Relaxed structures: NaSbO3/BiGaO3 on LaAl0.5Ga0.5O3(001)

Each layer is strained to the substrate's lattice, and an alloy is one ordered cell. In a superlattice, the layers' middles were held while the interfaces relaxed.

Bulk BiGaO3, strained in its (001) plane, started from a⁻a⁻c⁺ tilts (BiGaO3), relaxed in r2SCAN:
{"group": "Pnma", "cell": {"a": 5.436, "b": 7.819, "c": 5.436}, "sites": [["Bi", "4c", 0.0395, 0.75, 0.4935], ["Ga", "4a", 0, 0, 0], ["O", "4c", 0.0192, 0.25, 0.0846], ["O", "8d", 0.2056, 0.0419, 0.7023]]}

Bulk BiGaO3, strained in its (001) plane, started from a⁻a⁻c⁻ tilts (BiGaO3), relaxed in r2SCAN:
{"group": "Imma", "cell": {"a": 5.436, "b": 7.822, "c": 5.436}, "sites": [["Bi", "4e", 0, 0.25, 0.0223], ["Ga", "4b", 0, 0, 0.5], ["O", "4e", 0, 0.25, 0.5846], ["O", "8g", 0.25, 0.053, 0.25]]}

A superlattice of the two layers (11 Bi, 11 Ga, 13 Na, 72 O and 13 Sb atoms), relaxed in r2SCAN:
120
Lattice="5.436 0 0 0 5.436 0 0 0 46.4479" pbc="T T T"
O 3.862 1.216 0.41
O 4.275 3.909 0.39
O 2.302 2.84 1.943
O 0.423 0.144 1.95
Bi 5.385 2.441 1.961
Bi 2.719 5.239 1.986
O 3.856 1.173 3.592
O 4.306 3.87 3.63
Ga 5.425 0.001 3.913
Ga 2.737 2.736 3.951
O 1.13 1.602 4.231
O 1.612 4.323 4.221
Bi 2.681 0.216 5.88
O 3.176 2.615 5.886
Bi 0.031 2.937 5.857
O 4.986 5.341 5.874
O 1.1 1.6 7.491
O 1.618 4.318 7.491
Ga 0 0 7.819
Ga 2.718 2.718 7.819
O 3.818 1.118 8.147
O 4.336 3.836 8.147
O 0.46 0.104 9.774
Bi 5.401 2.503 9.774
O 2.258 2.822 9.774
Bi 2.753 5.221 9.774
O 3.818 1.118 11.4
O 4.336 3.836 11.4
Ga 0 0 11.728
Ga 2.718 2.718 11.728
O 1.1 1.6 12.056
O 1.618 4.318 12.056
Bi 2.683 0.215 13.683
O 3.178 2.614 13.683
Bi 0.035 2.933 13.683
O 4.976 5.332 13.683
O 1.079 1.612 15.316
O 1.616 4.327 15.307
Ga 2.723 2.726 15.634
Ga 5.424 5.425 15.622
O 3.786 1.095 15.945
O 4.32 3.844 15.947
O 0.453 0.118 17.559
Bi 0.001 2.462 17.593
O 2.287 2.813 17.571
Bi 2.748 5.237 17.567
O 3.866 1.146 19.153
O 4.339 3.811 19.334
Ga 0.007 0.024 19.545
Ga 2.709 2.692 19.541
O 1.074 1.613 19.725
O 1.515 4.237 19.871
Bi 0.067 2.996 21.213
Na 2.688 0.17 21.32
O 3.13 2.562 21.522
O 5 5.344 21.54
O 1.133 1.588 23.127
O 1.609 4.296 23.056
Sb 2.751 2.702 23.445
Sb 0.001 0.004 23.454
O 3.856 1.123 23.85
O 4.352 3.821 23.792
O 0.505 0.108 25.359
Na 5.415 2.51 25.376
O 2.249 2.86 25.353
Na 2.77 5.226 25.376
O 3.842 1.122 26.924
O 4.334 3.84 26.922
Sb 2.728 2.718 27.27
Sb 0.011 5.434 27.272
O 1.117 1.602 27.608
O 1.618 4.317 27.621
Na 2.685 0.204 29.192
O 3.202 2.591 29.182
Na 0.044 2.92 29.187
O 4.961 5.311 29.181
O 1.108 1.601 30.753
O 1.61 4.319 30.753
Sb 0 0 31.097
Sb 2.718 2.718 31.097
O 3.826 1.117 31.44
O 4.328 3.835 31.44
O 0.475 0.124 33.015
Na 5.398 2.516 33.015
O 2.243 2.842 33.015
Na 2.756 5.234 33.015
O 3.826 1.117 34.591
O 4.328 3.835 34.591
Sb 0 0 34.934
Sb 2.718 2.718 34.934
O 1.108 1.601 35.278
O 1.61 4.319 35.278
Na 2.68 0.202 36.853
O 3.193 2.594 36.853
Na 0.038 2.92 36.853
O 4.961 5.312 36.853
O 1.107 1.592 38.419
O 1.604 4.312 38.417
Sb 2.713 2.713 38.764
Sb 5.435 5.429 38.776
O 3.824 1.113 39.112
O 4.322 3.83 39.111
O 0.475 0.114 40.695
Na 5.386 2.498 40.682
O 2.22 2.837 40.669
Na 2.754 5.224 40.681
O 3.823 1.11 42.238
O 4.317 3.82 42.239
Sb 2.712 2.702 42.571
Sb 5.427 5.42 42.622
O 1.121 1.582 42.955
O 1.608 4.289 42.955
Na 2.705 0.175 44.484
O 3.193 2.565 44.499
Na 0.02 2.914 44.494
O 4.976 5.296 44.507
O 1.034 1.725 46.245
O 1.707 4.446 46.241
Ga 0.03 0.003 46.317
Sb 2.693 2.758 46.365
